Relaxed structures: I41/amd HfSiO4(101) on P63/mmc BN(0001)

2 cells of HfSiO4(101) on 11 of BN(0001), with [010] along [5-4-10]; the film is strained by +4.0% and −1.3% in the plane and −0.9% along its normal. The learned potential PET-MAD placed the film on the substrate, for up to three pairs of terminations. DFT then relaxed up to 6 Å on each side of the interface, with the rest of the substrate held and the rest of the film rigid, and the same atoms of each slab alone.

The interface (66 B, 20 Hf, 66 N, 80 O and 20 Si atoms), relaxed in r2SCAN+rVV10:
252
Lattice="-1.2511 6.5011 0 -8.758 -2.1671 0 0 0 53.76" pbc="T T F"
N -7.49 -1.444 7.02
B -8.741 -0.722 7.021
B -6.239 -0.722 7.021
B -3.737 -0.722 7.021
N -8.742 0.723 7.02
N -6.239 0.723 7.02
N -3.737 0.723 7.02
N -1.235 0.723 7.02
B -7.49 1.445 7.021
B -4.988 1.445 7.021
B -2.486 1.445 7.021
N -7.49 2.89 7.02
N -4.988 2.89 7.02
N -2.486 2.89 7.02
B -8.741 3.612 7.021
B -6.239 3.612 7.021
B -3.737 3.612 7.021
B -1.234 3.612 7.021
N -6.239 5.057 7.02
N -3.737 5.057 7.02
N -1.235 5.057 7.02
B -2.486 5.779 7.021
B -7.516 -1.454 10.344
N -8.768 -0.731 10.344
N -6.265 -0.731 10.344
N -3.763 -0.732 10.344
B -8.768 0.713 10.344
B -6.265 0.713 10.344
B -3.763 0.713 10.344
B -1.261 0.713 10.344
N -7.517 1.436 10.344
N -5.014 1.436 10.344
N -2.512 1.436 10.344
B -7.516 2.88 10.344
B -5.014 2.88 10.344
B -2.512 2.88 10.344
N -8.768 3.603 10.344
N -6.266 3.603 10.344
N -3.763 3.603 10.344
N -1.261 3.603 10.344
B -6.265 5.047 10.344
B -3.763 5.047 10.344
B -1.261 5.047 10.344
N -2.512 5.77 10.344
N -7.507 -1.445 13.712
B -8.758 -0.722 13.712
B -6.256 -0.722 13.712
B -3.753 -0.722 13.712
N -8.758 0.722 13.712
N -6.256 0.722 13.712
N -3.753 0.722 13.712
N -1.251 0.722 13.712
B -7.507 1.445 13.712
B -5.005 1.445 13.712
B -2.502 1.445 13.712
N -7.507 2.889 13.712
N -5.005 2.889 13.712
N -2.502 2.889 13.712
B -8.758 3.612 13.712
B -6.256 3.612 13.712
B -3.753 3.612 13.712
B -1.251 3.612 13.712
N -6.256 5.056 13.712
N -3.753 5.056 13.712
N -1.251 5.056 13.712
B -2.502 5.779 13.712
B -7.507 -1.445 16.948
N -8.758 -0.722 16.948
N -6.256 -0.722 16.948
N -3.753 -0.722 16.948
B -8.758 0.722 16.948
B -6.256 0.722 16.948
B -3.753 0.722 16.948
B -1.251 0.722 16.948
N -7.507 1.445 16.948
N -5.005 1.445 16.948
N -2.502 1.445 16.948
B -7.507 2.889 16.948
B -5.005 2.889 16.948
B -2.502 2.889 16.948
N -8.758 3.612 16.948
N -6.256 3.612 16.948
N -3.753 3.612 16.948
N -1.251 3.612 16.948
B -6.256 5.056 16.948
B -3.753 5.056 16.948
B -1.251 5.056 16.948
N -2.502 5.779 16.948
N -7.514 -1.446 20.29
B -8.765 -0.725 20.297
B -6.263 -0.723 20.283
B -3.764 -0.725 20.289
N -8.768 0.719 20.298
N -6.264 0.722 20.278
N -3.761 0.72 20.288
N -1.259 0.721 20.311
B -7.516 1.441 20.288
B -5.012 1.442 20.285
B -2.511 1.443 20.302
N -7.516 2.886 20.285
N -5.012 2.888 20.288
N -2.51 2.887 20.304
B -8.767 3.61 20.294
B -6.265 3.608 20.282
B -3.761 3.611 20.294
B -1.26 3.611 20.303
N -6.265 5.052 20.28
N -3.763 5.055 20.296
N -1.26 5.055 20.299
B -2.511 5.777 20.303
N -6.295 -0.733 23.538
N -3.789 -0.725 23.527
B -6.293 0.714 23.543
N -5.043 1.438 23.489
N -8.798 3.601 23.521
B -7.526 -1.469 23.625
B -3.79 0.716 23.583
N -7.542 1.437 23.567
B -7.551 2.879 23.553
B -5.048 2.87 23.57
N -6.291 3.605 23.596
B -6.289 5.059 23.559
B -1.299 0.705 23.743
N -2.534 1.438 23.676
N -1.289 3.603 23.702
B -1.287 5.046 23.674
B -3.8 5.062 23.691
N -2.541 5.77 23.697
B -8.789 0.737 23.751
B -2.531 2.88 23.757
N -3.806 3.6 23.795
N -8.78 -0.738 23.897
O -8.592 1.101 26.407
O -4.092 1.469 26.375
O -9.102 3.667 26.393
O -4.814 5.407 26.413
Hf -8.478 -0.917 26.484
Hf -4.698 3.391 26.467
O -6.493 -0.516 26.77
O -2.714 3.787 26.767
Si -3.235 0.322 27.117
O -1.607 0.719 27.142
Si -8.239 2.51 27.116
O -6.605 2.888 27.137
Si -6.564 -0.516 28.36
Si -2.8 3.809 28.355
O -8.182 -0.893 28.518
O -4.422 3.424 28.494
O -3.384 0.274 28.772
O -8.384 2.448 28.772
O -6.874 4.934 29.149
O -2.361 5.159 29.148
O -6.114 0.83 29.154
O -1.868 2.762 29.157
Hf -1.278 0.763 29.458
Hf -6.282 2.935 29.451
Hf -4.608 -0.084 30.515
Hf -0.852 4.249 30.516
O -4.747 2.034 30.834
O -9.755 4.2 30.838
O -8.966 0.104 30.866
O -5.208 4.436 30.854
O -2.48 0.448 31.11
O -7.483 2.616 31.11
Si -8.001 -0.96 31.614
O -6.415 -0.582 31.62
Si -4.247 3.374 31.614
O -2.662 3.752 31.62
O -4.238 0.032 32.722
Si -2.651 0.404 32.727
O -9.242 2.199 32.722
Si -7.656 2.571 32.727
O -8.193 -0.995 33.224
O -4.44 3.339 33.224
O -6.715 1.517 33.518
O -2.192 1.748 33.534
O -7.196 3.915 33.534
O -2.961 5.851 33.518
Hf -6.029 -0.449 33.808
Hf -2.275 3.885 33.808
Hf -0.659 0.875 34.904
Hf -5.664 3.042 34.904
O -4.981 1.075 35.195
O -0.74 3.012 35.174
O -5.744 5.179 35.174
O -1.228 5.409 35.195
O -7.252 -0.753 35.486
O -3.499 3.581 35.486
Si -4.036 0.021 35.983
O -2.451 0.398 35.989
Si -9.041 2.188 35.983
O -7.456 2.566 35.989
Si -7.445 -0.783 37.097
O -0.274 1.013 37.092
O -5.279 3.18 37.092
Si -3.692 3.552 37.097
O -4.229 -0.014 37.594
O -9.234 2.153 37.594
O -6.986 0.562 37.904
O -2.751 2.497 37.888
O -7.755 4.664 37.888
O -3.232 4.896 37.904
Hf -2.065 0.532 38.177
Hf -7.069 2.699 38.177
Hf -5.453 -0.311 39.273
Hf -1.7 4.023 39.273
O -5.534 1.826 39.543
O -1.78 6.16 39.543
O -1.017 2.056 39.565
O -6.022 4.223 39.565
O -3.288 0.228 39.856
O -8.293 2.395 39.856
Si -8.83 -1.165 40.353
O -7.245 -0.788 40.359
Si -5.077 3.169 40.353
O -3.492 3.546 40.359
O -5.068 -0.173 41.462
Si -3.481 0.198 41.467
Si -8.486 2.365 41.467
O -1.314 4.161 41.462
O -0.265 0.967 41.964
O -5.27 3.134 41.964
O -7.524 1.305 42.219
O -2.99 1.542 42.242
O -7.994 3.709 42.242
O -3.771 5.639 42.219
Hf -6.888 -0.677 42.57
Hf -3.134 3.657 42.57
Hf -1.439 0.645 43.63
Hf -6.443 2.812 43.63
O -5.876 0.809 43.921
O -1.625 2.746 43.914
O -6.629 4.913 43.914
O -2.122 5.144 43.921
O -8.105 -1.04 44.327
O -4.352 3.295 44.327
O -3.319 0.142 44.561
O -8.324 2.31 44.561
Si -4.945 -0.244 44.714
Si -1.192 4.09 44.714
O -1.139 0.695 45.929
O -6.143 2.862 45.929
Si -8.259 -1.087 46.003
Si -4.505 3.247 46.003
O -5.024 -0.237 46.297
O -1.271 4.097 46.297
Hf -3.044 0.172 46.561
Hf -8.049 2.339 46.561
O -7.929 0.332 46.696
O -3.67 2.075 46.731
O -8.675 4.242 46.731
O -4.175 4.666 46.696

The strained slab of I41/amd HfSiO4(101) alone (20 Hf, 80 O and 20 Si atoms), relaxed in r2SCAN+rVV10:
120
Lattice="-1.2511 6.5011 0 -8.758 -2.1671 0 0 0 33.6" pbc="T T F"
O -8.575 1.073 6.633
O -4.073 1.495 6.601
O -9.078 3.662 6.601
O -4.821 5.407 6.633
Hf -8.458 -0.937 6.777
Hf -4.705 3.397 6.777
O -6.481 -0.527 7.051
O -2.728 3.807 7.051
Si -3.241 0.323 7.34
Si -8.245 2.49 7.34
O -1.603 0.707 7.414
O -6.608 2.874 7.414
Si -6.56 -0.522 8.634
Si -2.806 3.812 8.634
O -8.187 -0.908 8.778
O -4.434 3.426 8.778
O -3.404 0.271 9.008
O -8.409 2.438 9.008
O -6.129 0.822 9.431
O -1.88 2.757 9.427
O -6.884 4.924 9.427
O -2.376 5.157 9.431
Hf -1.302 0.757 9.714
Hf -6.306 2.924 9.714
Hf -4.614 -0.089 10.777
Hf -0.861 4.245 10.777
O -8.973 0.099 11.122
O -4.759 2.03 11.096
O -9.764 4.197 11.096
O -5.22 4.433 11.122
O -2.495 0.445 11.369
O -7.5 2.612 11.369
Si -8.011 -0.965 11.875
O -6.426 -0.588 11.881
Si -4.258 3.369 11.875
O -2.673 3.747 11.881
O -4.249 0.027 12.984
Si -2.662 0.398 12.989
O -9.253 2.194 12.984
Si -7.667 2.566 12.989
O -8.204 -1 13.486
O -4.451 3.334 13.486
O -6.725 1.511 13.779
O -2.202 1.743 13.796
O -7.207 3.91 13.796
O -2.972 5.845 13.779
Hf -6.04 -0.454 14.069
Hf -2.286 3.88 14.069
Hf -0.67 0.87 15.165
Hf -5.675 3.037 15.165
O -0.751 3.007 15.435
O -5.755 5.174 15.435
O -4.992 1.07 15.457
O -1.239 5.404 15.457
O -7.263 -0.758 15.748
O -3.51 3.576 15.748
Si -4.047 0.016 16.245
Si -9.052 2.183 16.245
O -2.462 0.393 16.251
O -7.467 2.56 16.251
Si -7.456 -0.788 17.358
O -0.285 1.008 17.354
O -5.289 3.175 17.354
Si -3.703 3.546 17.358
O -4.24 -0.019 17.856
O -9.245 2.148 17.856
O -2.761 2.492 18.149
O -7.766 4.659 18.149
O -6.996 0.556 18.165
O -3.243 4.891 18.165
Hf -2.075 0.526 18.439
Hf -7.08 2.693 18.439
Hf -5.464 -0.316 19.535
Hf -1.711 4.018 19.535
O -5.545 1.821 19.805
O -1.028 2.051 19.826
O -6.032 4.218 19.826
O -1.791 6.155 19.805
O -3.299 0.223 20.117
O -8.304 2.39 20.117
Si -8.841 -1.17 20.614
O -7.256 -0.793 20.62
Si -5.088 3.164 20.614
O -3.503 3.541 20.62
O -5.079 -0.178 21.723
Si -3.492 0.193 21.728
Si -8.497 2.36 21.728
O -1.325 4.156 21.723
O -0.276 0.962 22.225
O -5.281 3.129 22.225
O -7.535 1.3 22.48
O -3.001 1.536 22.503
O -8.005 3.704 22.503
O -3.782 5.634 22.48
Hf -6.898 -0.682 22.832
Hf -3.145 3.652 22.832
Hf -1.449 0.639 23.892
Hf -6.454 2.806 23.892
O -5.887 0.804 24.183
O -1.636 2.741 24.176
O -6.64 4.908 24.176
O -2.133 5.138 24.183
O -8.116 -1.045 24.588
O -4.363 3.289 24.588
O -3.33 0.137 24.822
O -8.335 2.304 24.822
Si -4.956 -0.249 24.976
Si -1.203 4.085 24.976
O -1.149 0.689 26.19
O -6.154 2.856 26.19
Si -8.27 -1.092 26.265
Si -4.516 3.242 26.265
O -5.035 -0.242 26.558
O -1.282 4.092 26.558
Hf -3.055 0.167 26.823
Hf -8.06 2.334 26.823
O -7.94 0.327 26.958
O -3.681 2.07 26.993
O -8.686 4.237 26.993
O -4.186 4.661 26.958
